Relaxed crystal structures

Zn3SeS2 (P3m1), relaxed in r2SCAN+rVV10:
{"group": "P3m1", "cell": {"a": 3.86, "c": 9.459}, "sites": [["Zn", "1a", 0, 0, 0], ["Se", "1a", 0, 0, 0.258], ["Zn", "1b", "1/3", "2/3", 0.3531], ["S", "1b", "1/3", "2/3", 0.5981], ["Zn", "1c", "2/3", "1/3", 0.6761], ["S", "1c", "2/3", "1/3", 0.9223]]}
